Relaxed surfaces of MgGeGa2N4 (Pmn21)

Miller indices refer to the conventional cell with roughly a = 6.4 Å, b = 5.5 Å, c = 5.2 Å. A slab's termination, or an adsorbate's site, needn't be the most stable one. Unless it was free, the lattice is the bulk crystal's, which may come from another functional.

A (210) slab (24 Ga, 12 Ge, 12 Mg and 48 N atoms), relaxed in r2SCAN+rVV10 with the first 32 atoms held:
96
Lattice="5.1685 0 0 0 12.7502 0 0 0 29.3619" pbc="T T F"
N 0.64 7.2 12.731
Ga 2.584 0.76 12.815
N 0.719 3.835 12.758
Ge 2.58 3.905 12.799
Ga 2.584 7.128 12.828
Mg 2.615 10.334 12.831
N 0.64 0.71 12.925
N 0.523 10.399 12.869
N 3.224 2.389 13.651
Mg 0.031 5.515 13.746
N 3.108 5.451 13.708
Ga 0 8.722 13.749
Ga 0 2.34 13.761
N 3.224 8.65 13.846
Ge 5.165 11.945 13.777
N 3.303 12.014 13.818
N 0.719 8.573 15.543
N 0.64 11.937 15.516
Mg 2.615 2.322 15.616
Ga 2.584 5.497 15.601
Ge 2.58 8.643 15.584
Ga 2.584 11.865 15.613
N 0.523 2.386 15.654
N 0.64 5.447 15.711
N 3.224 7.127 16.437
Ga 0 0.709 16.534
Ga 0 7.077 16.546
N 3.108 10.188 16.493
Mg 0.031 10.253 16.531
N 3.224 0.637 16.631
Ge 5.165 3.932 16.563
N 3.303 4.001 16.604
N 0.642 10.486 7.132
N 0.691 7.104 7.244
Mg 2.556 0.819 7.307
N 0.56 0.913 7.325
N 0.641 3.961 7.373
Ge 2.39 7.181 7.545
Ga 2.39 10.39 7.511
Ga 2.453 4.013 7.573
Mg 0.002 8.836 8.028
Ga 0.015 5.583 8.127
N 3.248 5.657 8.05
N 3.136 8.716 8.146
Ga 0.047 11.999 8.072
Ge 0.036 2.403 8.163
N 3.319 2.499 8.231
N 3.259 11.909 8.263
N 0.636 2.471 9.959
N 0.727 11.855 9.986
Ge 2.573 11.927 10.018
Ga 2.567 2.361 10.068
Mg 2.61 5.596 10.112
N 0.515 5.655 10.075
N 0.634 8.723 10.107
Ga 2.567 8.789 10.097
N 3.123 0.71 10.925
Mg 0.04 0.773 10.945
N 3.236 10.41 10.865
Ga 0.006 3.978 10.958
Ge 0.009 7.211 10.975
N 3.308 7.279 11.032
Ga 0.018 10.363 10.955
N 3.225 3.901 11.054
N 0.724 0.558 18.33
N 0.641 3.936 18.308
Ge 2.593 0.626 18.387
Ga 2.59 3.858 18.404
N 0.539 7.127 18.436
Mg 2.624 7.064 18.417
Ga 2.602 10.224 18.407
N 0.652 10.177 18.497
Mg 0.026 2.241 19.25
N 3.1 2.182 19.286
Ga 5.152 5.476 19.294
Ge 5.158 8.66 19.344
Ga 5.151 11.798 19.265
N 3.218 11.864 19.255
N 3.22 5.366 19.403
N 3.311 8.732 19.376
N 0.735 5.338 21.131
N 0.674 8.678 21.099
Ga 2.599 2.254 21.235
Ge 2.62 5.434 21.199
N 0.552 11.871 21.215
N 0.664 2.18 21.312
Ga 2.631 8.588 21.29
Mg 2.586 11.751 21.334
Ge 4.975 0.656 21.817
Ga 5.038 3.824 21.789
Ga 4.974 10.197 21.85
N 3.225 3.876 21.989
N 3.144 6.924 22.036
N 3.275 0.733 22.118
Mg 5.141 7.018 22.055
N 3.227 10.101 22.23
